Relaxed structures: C2/c Li3TaO4(001) on Pm-3m BaZrO3(100)

1 cell of Li3TaO4(001) on 2 of BaZrO3(100), with [110] along [011]; the film is strained by −0.5% and −0.8% in the plane and +0.8% along its normal. The learned potential PET-MAD placed the film on the substrate, for up to three pairs of terminations. DFT then relaxed up to 6 Å on each side of the interface, with the rest of the substrate held and the rest of the film rigid, and the same atoms of each slab alone.

The interface (10 Ba, 30 Li, 70 O, 10 Ta and 10 Zr atoms), relaxed in r2SCAN+rVV10:
130
Lattice="4.1947 4.1947 0 -4.1947 4.1947 0 0 0 53.76" pbc="T T F"
O 2.089 2.092 6.793
O 2.089 6.287 6.793
Ba -4.188 4.197 6.943
Ba 0.007 4.197 6.943
Zr -2.097 2.097 8.835
Zr -2.097 6.291 8.835
O -0.001 2.091 8.86
O -2.1 4.192 8.86
O 2.095 4.192 8.86
O -0.001 6.285 8.86
Ba -4.195 4.194 11.008
Ba 0 4.194 11.008
O -2.098 6.291 10.985
O 2.097 6.29 10.985
Zr -2.097 2.097 13.075
O 0 2.097 13.075
Zr 2.097 2.097 13.075
O -2.097 4.195 13.075
O 2.097 4.195 13.075
O 0 6.292 13.075
Ba 0 0 15.172
O -2.097 2.097 15.172
O 2.097 2.097 15.172
Ba 0 4.195 15.172
Zr -2.097 2.097 17.269
O 0 2.097 17.269
Zr 2.097 2.097 17.269
O -2.097 4.195 17.269
O 2.097 4.195 17.269
O 0 6.292 17.269
Ba 0 0 19.367
O -2.097 2.097 19.367
O 2.097 2.097 19.367
Ba 0 4.195 19.367
O 2.092 4.195 21.437
O 0.001 6.299 21.399
O 0 2.091 21.536
O -2.09 4.195 21.458
Zr -2.09 6.293 21.454
Zr 2.09 6.291 21.456
Ba 0.005 4.22 23.59
O -1.954 6.315 23.552
O 1.956 6.273 23.555
Ba -0.005 8.362 23.588
O 0 2.081 25.544
O -2.092 4.196 25.502
Zr -2.025 2.103 25.602
Zr 2.025 2.087 25.597
O 2.088 4.197 25.566
O 0 6.306 25.876
O -1.986 6.304 27.725
O 1.978 6.305 27.736
Li 2.074 4.221 27.764
Li 0.013 1.906 27.935
Li -2.085 4.231 27.942
Ta -0.008 6.458 27.914
O -0.003 8.309 28.039
O -0.022 4.324 28.065
O 0.013 2.181 29.941
O 0.007 6.201 29.879
Li -0.154 0.154 30.01
Li -2.024 2.029 29.985
Ta 0.145 4.057 29.989
O -1.978 4.216 30.109
O 2.018 4.197 30.055
Li -2.077 6.288 30.096
O -4.106 4.202 32.026
O -0.116 4.223 31.972
Li -0.002 6.289 31.993
O -2.106 2.191 32.116
Ta -2.232 4.069 32.076
Li 2.258 4.366 32.075
Li -0.055 2.044 32.17
O -2.108 6.195 32.178
O -2.07 4.325 34.045
Ta 2.249 2.249 34.145
O 2.102 4.125 34.097
Li 0.069 4.272 34.06
Li 0.013 0.028 34.249
Li 1.941 6.127 34.153
O -0.071 6.324 34.2
O 0.123 2.095 34.253
O 1.985 2.105 36.118
Li -2.098 4.218 36.121
O -2.007 2.101 36.169
Ta -0.131 2.253 36.225
Li 0.18 6.128 36.217
O -0.001 0.125 36.327
O -0.02 4.129 36.271
Li 2.049 4.271 36.308
O 0.02 1.997 38.193
Li -2.025 6.237 38.21
Ta -4.043 4.063 38.294
O -2.168 4.218 38.35
Li -0.154 4.381 38.301
O 0.043 6.382 38.251
Li -2.074 2.098 38.398
O 2.227 4.207 38.401
Li 0.009 2.089 40.27
O 0.091 4.183 40.319
O 4.089 4.221 40.266
O 2.115 2.189 40.424
Ta 1.966 4.064 40.374
Li -1.914 4.382 40.365
Li -0.045 6.24 40.458
O 2.089 6.186 40.475
Li 0.08 0.081 42.331
O 2.129 4.313 42.335
Ta -1.947 2.255 42.442
O -2.067 4.129 42.388
O -0.073 2.102 42.494
Li 0.014 4.231 42.499
Li -2.224 6.136 42.452
O 0.142 6.287 42.547
Li 2.109 4.219 44.345
O 1.996 6.302 44.405
Li 0.188 1.895 44.513
O -1.98 6.281 44.456
Li -2.15 4.275 44.586
O 0.06 4.261 44.599
Ta -0.107 6.474 44.554
O -0.022 8.339 44.587
O 0.088 2.107 46.544
Ta 0.095 3.98 46.489
O 0.034 6.209 46.457
Li -2.132 2.138 46.747
Li 3.87 4.384 46.674
Li -2.084 6.095 46.779
O -1.731 4.171 46.954
O 1.908 4.263 46.99

The strained slab of C2/c Li3TaO4(001) alone (30 Li, 40 O and 10 Ta atoms), relaxed in r2SCAN+rVV10:
80
Lattice="4.1947 4.1947 0 -4.1947 4.1947 0 0 0 33.6" pbc="T T F"
O -1.891 6.244 7.069
O 1.726 6.33 7.059
Li -2.038 4.165 7.266
Li 2.095 4.415 7.251
Li 0.347 1.922 7.386
O 4.113 4.197 7.521
O -0.026 4.302 7.611
Ta -0.08 6.519 7.57
O 0.033 2.17 9.487
Ta 0.12 4.033 9.512
O -0.035 6.249 9.462
Li -0.168 0.212 9.552
O 1.992 4.227 9.619
Li 2.155 6.229 9.555
O -1.981 4.207 9.673
Li -2.091 6.292 9.73
O -0.125 4.224 11.521
Ta -2.232 4.065 11.64
O -4.107 4.209 11.588
Li 2.235 4.366 11.628
Li -0.001 6.282 11.575
Li -0.06 2.047 11.75
O -2.113 2.187 11.681
O -2.114 6.199 11.743
O -2.074 4.327 13.608
Li 0.064 4.274 13.623
Ta 2.244 2.252 13.707
O 2.097 4.127 13.659
Li 1.937 6.13 13.715
Li 0.009 0.03 13.812
O 0.119 2.097 13.816
O -0.076 6.327 13.763
O -2.011 2.103 15.732
O 1.981 2.107 15.68
Li -2.102 4.221 15.684
Ta -0.136 2.255 15.788
O -0.024 4.131 15.834
Li 0.176 6.131 15.78
O -0.006 0.127 15.889
Li 2.045 4.273 15.871
O 0.015 2 17.756
Li -2.029 6.239 17.773
O 0.038 6.384 17.814
Ta -4.047 4.066 17.857
O -2.172 4.22 17.913
Li -0.158 4.383 17.864
Li -2.079 2.101 17.961
O 2.223 4.21 17.964
Li 0.005 2.091 19.833
O 4.085 4.224 19.828
Ta 1.962 4.066 19.937
O 0.087 4.185 19.882
Li -1.919 4.385 19.928
O 2.11 2.192 19.987
Li -0.049 6.242 20.021
O 2.085 6.189 20.038
Li 0.076 0.084 21.894
O 2.125 4.315 21.898
Ta -1.951 2.257 22.005
O -2.071 4.132 21.951
Li -2.228 6.138 22.015
O -0.077 2.104 22.057
Li 0.009 4.233 22.062
O 0.138 6.289 22.11
Li 2.105 4.221 23.907
O -1.985 6.284 24.019
O 1.992 6.305 23.968
Li 0.184 1.897 24.076
Li -2.154 4.277 24.148
Ta -0.111 6.477 24.117
O 0.056 4.263 24.162
O -0.026 8.341 24.15
O 0.03 6.211 26.019
O 0.084 2.11 26.107
Ta 0.091 3.982 26.052
Li 3.866 4.386 26.236
Li -2.136 2.14 26.309
Li -2.088 6.098 26.341
O -1.735 4.174 26.516
O 1.903 4.266 26.553

The interface (10 Ba, 30 Li, 70 O, 10 Ta and 10 Zr atoms), relaxed in r2SCAN+rVV10:
130
Lattice="4.1947 4.1947 0 -4.1947 4.1947 0 0 0 53.76" pbc="T T F"
O 2.089 2.092 6.777
O 2.089 6.287 6.777
Ba -4.188 4.197 6.927
Ba 0.007 4.197 6.927
Zr -2.097 2.097 8.818
O -0.001 2.091 8.844
O -2.1 4.192 8.844
O 2.095 4.192 8.844
Zr -2.097 6.291 8.818
O -0.001 6.285 8.844
Ba -4.195 4.194 10.992
Ba 0 4.194 10.992
O -2.098 6.291 10.969
O 2.097 6.29 10.969
Zr -2.097 2.097 13.059
O 0 2.097 13.059
Zr 2.097 2.097 13.059
O -2.097 4.195 13.059
O 2.097 4.195 13.059
O 0 6.292 13.059
Ba 0 0 15.156
O -2.097 2.097 15.156
O 2.097 2.097 15.156
Ba 0 4.195 15.156
Zr -2.097 2.097 17.253
O 0 2.097 17.253
Zr 2.097 2.097 17.253
O -2.097 4.195 17.253
O 2.097 4.195 17.253
O 0 6.292 17.253
Ba 0 0 19.351
O -2.097 2.097 19.351
O 2.097 2.097 19.351
Ba 0 4.195 19.351
Zr -2.1 2.105 21.438
O -0.001 2.1 21.443
O -2.1 4.195 21.382
Zr -2.098 6.285 21.44
O -0.001 6.29 21.421
O 2.099 4.195 21.521
O -2.121 2.243 23.536
O -2.077 6.149 23.539
Ba -4.171 4.191 23.574
Ba -0.031 4.2 23.572
O -0.003 2.093 25.487
O 2.076 4.196 25.524
Zr 2.085 2.171 25.587
Zr 2.099 6.22 25.58
O -0.004 6.303 25.551
O -2.089 4.196 25.861
O -2.091 2.213 27.71
O -2.092 6.178 27.72
Li 0.022 6.313 27.755
Li 0.022 2.082 27.922
Ta -1.94 4.189 27.898
Li 1.897 4.214 27.925
O -0.088 4.197 28.026
O -4.071 4.219 28.05
O -2.195 4.193 29.865
O 2.175 4.188 29.926
Ta 4.051 4.06 29.976
Li 0.149 4.368 29.995
Li -2.098 6.283 29.969
O -0.01 6.379 30.041
O -0.013 1.987 30.095
Li 2.036 6.237 30.09
O 0.025 0.121 31.958
O 0.015 4.112 32.014
Li -2.037 4.254 31.984
O 2.021 2.106 32.105
Ta 0.145 2.236 32.061
Li -0.146 6.126 32.065
O -1.979 2.09 32.167
Li 2.111 4.209 32.153
Li -0.002 0.011 34.036
O -0.114 2.093 34.033
Ta -2.23 2.241 34.14
Li -1.919 6.116 34.133
O 0.089 6.284 34.085
O -2.119 4.117 34.186
Li -0.05 4.259 34.223
O 2.094 4.308 34.242
Li 0.071 2.03 36.125
O 2.115 6.18 36.108
O 2.138 2.175 36.166
Ta 2.248 4.051 36.209
Li -2.253 4.369 36.217
O 0.128 4.195 36.317
O 4.123 4.206 36.265
Li 0.021 6.281 36.314
O -2.008 4.171 38.234
O 1.99 4.21 38.181
Li 2.105 6.272 38.185
O 0.016 2.178 38.34
Ta -0.132 4.052 38.29
Li -4.013 4.37 38.281
Li -2.144 6.228 38.373
O -0.01 6.174 38.391
O 0.029 4.313 40.259
Li 2.168 4.26 40.274
O 0.006 8.308 40.31
Li -0.154 1.92 40.366
O 2.028 6.312 40.414
Ta 0.153 6.432 40.358
Li -2.083 4.211 40.463
O -1.972 6.277 40.466
Li 0.002 4.204 42.323
O -0.101 6.281 42.323
Li -1.915 1.955 42.44
O 0.086 2.109 42.373
Ta 1.958 2.232 42.434
Li -0.053 0.069 42.493
O 2.093 4.109 42.485
O -2.101 4.32 42.542
Li 0.135 6.247 44.313
O -2.09 6.181 44.396
O -2.038 2.205 44.461
Ta -1.89 4.088 44.546
Li 1.924 4.369 44.51
Li 0.04 2.114 44.61
O -4.112 4.146 44.591
O -0.03 4.227 44.578
O -2.162 4.237 46.447
O 2.123 4.129 46.538
Ta 3.995 4.121 46.482
Li 1.907 2.099 46.726
Li 0.186 4.555 46.669
Li -2.037 2.145 46.788
O -0.019 1.759 46.934
O 0.107 6.517 47.006

The strained slab of C2/c Li3TaO4(001) alone (30 Li, 40 O and 10 Ta atoms), relaxed in r2SCAN+rVV10:
80
Lattice="4.1947 4.1947 0 -4.1947 4.1947 0 0 0 33.6" pbc="T T F"
O -2.221 2.342 7.021
O -2.051 5.932 7.041
Li -0.065 6.387 7.186
Li 0.249 2.11 7.292
Li 1.918 4.585 7.374
O -0.015 4.108 7.515
Ta -1.885 4.125 7.556
O -4.121 4.252 7.603
Ta 4 4.095 9.501
O -2.166 4.161 9.452
O 2.142 4.234 9.482
Li 0.183 4.35 9.538
Li -2.098 6.281 9.55
O -0.047 6.407 9.604
O 0.008 1.992 9.669
Li 1.969 6.257 9.759
O 0.015 0.131 11.513
Ta 0.148 2.233 11.634
O 0.013 4.111 11.584
Li -2.044 4.256 11.573
Li -0.159 6.147 11.626
O -1.988 2.097 11.741
O 2.023 2.111 11.682
Li 2.112 4.207 11.744
Li -0.009 0.014 13.608
O -0.121 2.096 13.605
Ta -2.237 2.244 13.712
Li -1.926 6.119 13.704
O 0.082 6.287 13.656
O -2.126 4.12 13.758
Li -0.057 4.262 13.795
O 2.087 4.31 13.814
Li 0.064 2.033 15.697
O 2.131 2.178 15.738
O 2.108 6.183 15.68
Ta 2.241 4.054 15.781
O 4.116 4.209 15.837
Li -2.26 4.372 15.788
O 0.121 4.198 15.888
Li 0.014 6.284 15.885
O -2.015 4.174 17.806
O 1.983 4.212 17.753
Li 2.098 6.275 17.757
Li 0.174 0.178 17.852
O 0.009 2.18 17.911
Ta -0.14 4.055 17.861
Li -2.151 6.231 17.945
O -0.016 6.177 17.962
O 0.022 4.316 19.83
Li 2.161 4.263 19.846
Li -0.161 1.923 19.938
Ta 0.146 6.435 19.93
O -0.001 8.311 19.882
Li -2.09 4.214 20.034
O -1.98 6.28 20.038
O 2.021 6.315 19.985
O 0.079 2.111 21.945
Li -0.005 4.207 21.895
O -0.108 6.284 21.894
Li -1.922 1.957 22.012
Ta 1.951 2.234 22.005
Li -0.06 0.072 22.064
O 2.086 4.112 22.057
O -2.108 4.323 22.114
Li 0.128 6.25 23.885
O -2.045 2.208 24.033
O -2.097 6.183 23.968
Ta -1.897 4.09 24.118
O -0.037 4.23 24.149
Li 1.917 4.372 24.082
Li 0.033 2.117 24.181
O -4.119 4.149 24.163
O -2.169 4.24 26.019
O 2.116 4.132 26.109
Ta 3.989 4.124 26.053
Li 0.179 4.558 26.24
Li 1.9 2.102 26.298
Li -2.044 2.148 26.36
O -0.026 1.762 26.506
O 0.1 6.52 26.578

The interface (10 Ba, 30 Li, 70 O, 10 Ta and 10 Zr atoms), relaxed in r2SCAN+rVV10:
130
Lattice="4.1947 4.1947 0 -4.1947 4.1947 0 0 0 53.76" pbc="T T F"
O 0.002 2.095 6.817
O -2.094 4.192 6.819
O 2.101 4.192 6.819
Zr -2.099 6.288 6.845
O 0.002 6.289 6.817
Zr 2.095 6.288 6.845
O -2.095 2.096 8.828
Ba -0.002 4.192 8.752
Ba 4.193 4.192 8.752
O -2.095 6.29 8.828
O 0.001 2.095 10.939
Zr 2.095 2.096 10.948
O -2.094 4.194 10.94
O 2.1 4.194 10.94
O 0.001 6.289 10.939
Zr 2.095 6.291 10.948
Ba 0 0 13.023
O -2.097 2.097 13.023
O 2.097 2.097 13.023
Ba 0 4.195 13.023
Zr -2.097 2.097 15.12
O 0 2.097 15.12
Zr 2.097 2.097 15.12
O -2.097 4.195 15.12
O 2.097 4.195 15.12
O 0 6.292 15.12
Ba 0 0 17.218
O -2.097 2.097 17.218
O 2.097 2.097 17.218
Ba 0 4.195 17.218
Zr -2.097 2.097 19.315
O 0 2.097 19.315
Zr 2.097 2.097 19.315
O -2.097 4.195 19.315
O 2.097 4.195 19.315
O 0 6.292 19.315
O -2.105 2.124 21.417
Ba 0.002 4.192 21.401
O -2.094 6.275 21.399
Ba -0.001 8.385 21.396
O -0.018 2.149 23.491
O 2.149 4.211 23.466
O 0.015 6.231 23.516
Zr 2.099 6.286 23.481
O -2.151 4.174 23.571
Zr -2.101 6.281 23.56
O 2.075 2.216 25.542
Ba 0.048 4.175 25.547
Ba 4.145 4.162 25.51
O 2.116 6.217 25.689
Li 1.949 2.162 27.475
O -0.131 1.825 27.678
Ta -2.041 2.196 27.682
O 0.186 6.503 27.707
O -1.916 4.104 27.785
O 1.841 4.29 27.958
Li -3.82 4.248 28.252
Li -0.231 4.764 28.358
Li 0.012 2.068 29.834
O 2.136 6.205 29.756
O 2.084 2.217 29.892
Ta 2.195 4.089 29.903
O 4.092 4.216 30.035
Li -2.147 4.382 30.023
O 0.076 4.288 30.109
Li 0.128 6.439 30.114
Li -2.077 2.113 31.945
O 1.972 4.251 31.9
Li 0.148 0.22 32.037
O -2.002 4.235 32.002
Li 2.053 2.092 32.102
O -0.01 2.228 32.108
Ta -0.126 4.099 32.077
O 0.004 6.238 32.166
Li 2.177 4.317 34.045
O 0.038 4.37 34.03
Li -0.145 1.978 34.137
Ta 0.162 6.489 34.129
O 0.015 8.365 34.081
O -2.158 2.175 34.185
Li -2.074 4.268 34.234
O -1.964 6.335 34.237
Li 0.01 4.263 36.106
O -0.102 6.345 36.102
Li -1.907 1.979 36.202
O 0.101 2.146 36.154
Ta 1.977 2.298 36.21
Li -0.038 0.122 36.293
O 2.088 4.174 36.256
O -2.088 4.365 36.311
O -2.044 2.233 38.236
O -2.067 6.238 38.178
Li 0.083 6.282 38.194
Ta -1.935 4.109 38.279
O -0.06 4.263 38.334
Li 1.954 4.426 38.286
Li 0.033 2.144 38.383
O -4.054 4.253 38.386
Li 2.117 2.134 40.255
O 2.199 4.229 40.304
O -2.192 4.267 40.25
Ta 4.074 4.109 40.359
Li 0.194 4.428 40.35
Li 2.063 6.285 40.443
O 0.028 6.43 40.409
O 0.003 2.037 40.46
O 0.042 0.164 42.319
Li -2.007 4.321 42.316
Ta 0.161 2.3 42.427
O 0.041 4.175 42.372
Li -0.116 6.181 42.437
O -1.945 2.137 42.532
O 2.035 2.147 42.479
Li 2.122 4.277 42.484
Li 0.022 0.069 44.329
O -0.091 2.153 44.39
O 0.127 6.327 44.441
Ta -2.194 2.325 44.538
Li -1.898 6.135 44.497
O -2.109 4.189 44.572
Li -0.042 4.32 44.57
O 2.168 4.306 44.583
O -2.053 2.06 46.441
Ta 2.203 4.025 46.473
O -1.998 6.348 46.529
Li -0.024 2.183 46.731
Li -2.412 4.43 46.658
Li 0.024 6.141 46.763
O 0.377 4.217 46.938
O 4.015 4.309 46.975
